Relaxed structures: R-3m CdCl2(0001) on P63/mmc InGaO3(0001)

3 cells of CdCl2(0001) on 4 of InGaO3(0001), with [1-100] along [11-20]; the film is strained by −0.1% and −0.1% in the plane and +0.4% along its normal. The learned potential PET-MAD placed the film on the substrate, for up to three pairs of terminations. DFT then relaxed up to 6 Å on each side of the interface, with the rest of the substrate held and the rest of the film rigid, and the same atoms of each slab alone.

The interface (12 Cd, 24 Cl, 12 Ga, 12 In and 36 O atoms), relaxed in r2SCAN+rVV10:
96
Lattice="-6.643 0 0 3.3215 -5.753 0 0 0 56" pbc="T T F"
O -2.057 -3.109 6.962
O -3.718 -0.233 6.962
Ga -1.288 -4.582 7.662
Ga -2.949 -1.706 7.662
O -1.617 -4.769 9.444
O -3.278 -1.892 9.444
O 1.619 -4.818 9.526
O -0.042 -1.941 9.526
In 1.618 -2.9 10.482
In -0.043 -0.024 10.482
In 0.03 -5.734 10.638
In -1.631 -2.858 10.638
O -3.312 -3.828 11.569
O -0.011 -3.84 11.645
O -4.972 -0.952 11.569
O -1.672 -0.963 11.645
Ga -3.322 -3.835 13.563
Ga 0 -3.835 13.563
O -1.661 -2.877 13.563
O 1.661 -2.877 13.563
Ga -4.982 -0.959 13.563
Ga -1.661 -0.959 13.563
O -3.322 0 13.563
O 0 0 13.563
O -3.322 -3.835 15.518
O 0 -3.835 15.518
O -4.982 -0.959 15.518
O -1.661 -0.959 15.518
In -1.661 -2.877 16.57
In 1.661 -2.877 16.57
In -3.322 0 16.57
In 0 0 16.57
O -1.661 -4.794 17.621
O 1.661 -4.794 17.621
O -3.322 -1.918 17.621
O 0 -1.918 17.621
Ga -1.661 -4.794 19.576
Ga 1.661 -4.794 19.576
O -1.661 -2.877 19.576
O 1.661 -2.877 19.576
Ga -3.322 -1.918 19.576
Ga 0 -1.918 19.576
O -3.322 0 19.576
O 0 0 19.576
O 1.671 -4.789 21.493
O 0.011 -1.913 21.492
O -1.663 -4.796 21.572
O -3.324 -1.919 21.572
In 1.638 -2.891 22.489
In -0.023 -0.014 22.489
In 0.047 -5.727 22.67
In -1.614 -2.851 22.667
O 0.056 -3.802 23.627
O -1.604 -0.928 23.625
O -3.361 -3.86 23.695
O -5.024 -0.983 23.695
Ga -3.78 -4.102 25.448
Ga -5.458 -1.234 25.443
O -3.033 -5.588 26.138
O -4.68 -2.703 26.137
Cl 0.34 -5.575 28.612
Cl -2.934 -3.653 28.679
Cl 0.327 -1.776 28.689
Cd 2.56 -5.591 30.052
Cd -0.747 -3.683 30.149
Cd -4.071 -1.747 30.068
Cl -1.865 -5.608 31.526
Cl 1.484 -3.687 31.524
Cl -1.873 -1.732 31.533
Cl 2.571 -5.598 34.476
Cl -0.751 -3.681 34.476
Cl -4.072 -1.763 34.476
Cd -1.858 -5.598 35.921
Cd 1.464 -3.681 35.921
Cd -1.858 -1.763 35.921
Cl 0.357 -5.598 37.366
Cl -2.965 -3.681 37.366
Cl 0.357 -1.763 37.366
Cl -1.858 -5.598 40.29
Cl 1.464 -3.681 40.29
Cl -1.858 -1.763 40.29
Cd 0.357 -5.598 41.735
Cd -2.965 -3.681 41.735
Cd 0.357 -1.763 41.735
Cl 2.571 -5.598 43.179
Cl -0.751 -3.681 43.179
Cl -4.072 -1.763 43.179
Cl 0.352 -5.603 46.144
Cl -2.969 -3.685 46.144
Cl 0.352 -1.767 46.144
Cd 2.567 -5.603 47.582
Cd -0.755 -3.685 47.582
Cd -4.076 -1.767 47.582
Cl -1.863 -5.604 49.025
Cl 1.458 -3.686 49.025
Cl -1.863 -1.768 49.025

The strained slab of R-3m CdCl2(0001) alone (12 Cd and 24 Cl atoms), relaxed in r2SCAN+rVV10:
36
Lattice="-6.643 0 0 3.3215 -5.753 0 0 0 33.6" pbc="T T F"
Cl 0.359 -5.6 6.604
Cl -2.966 -3.683 6.605
Cl 0.359 -1.763 6.603
Cd -0.749 -3.682 8.045
Cd 2.572 -5.602 8.053
Cd -4.07 -1.764 8.052
Cl -1.856 -5.6 9.489
Cl 1.464 -3.684 9.489
Cl -1.856 -1.77 9.49
Cl 2.574 -5.602 12.448
Cl -0.747 -3.684 12.448
Cl -4.069 -1.767 12.448
Cd -1.854 -5.602 13.893
Cd 1.467 -3.684 13.893
Cd -1.854 -1.767 13.893
Cl 0.36 -5.602 15.338
Cl -2.962 -3.684 15.338
Cl 0.36 -1.767 15.338
Cl -1.854 -5.602 18.262
Cl 1.467 -3.684 18.262
Cl -1.854 -1.767 18.262
Cd 0.36 -5.602 19.707
Cd -2.962 -3.684 19.707
Cd 0.36 -1.767 19.707
Cl 2.574 -5.602 21.151
Cl -0.747 -3.684 21.151
Cl -4.069 -1.767 21.151
Cl 0.356 -5.606 24.116
Cl -2.966 -3.689 24.116
Cl 0.356 -1.771 24.116
Cd 2.57 -5.606 25.554
Cd -0.752 -3.688 25.554
Cd -4.073 -1.771 25.554
Cl -1.86 -5.607 26.997
Cl 1.461 -3.69 26.997
Cl -1.86 -1.772 26.997
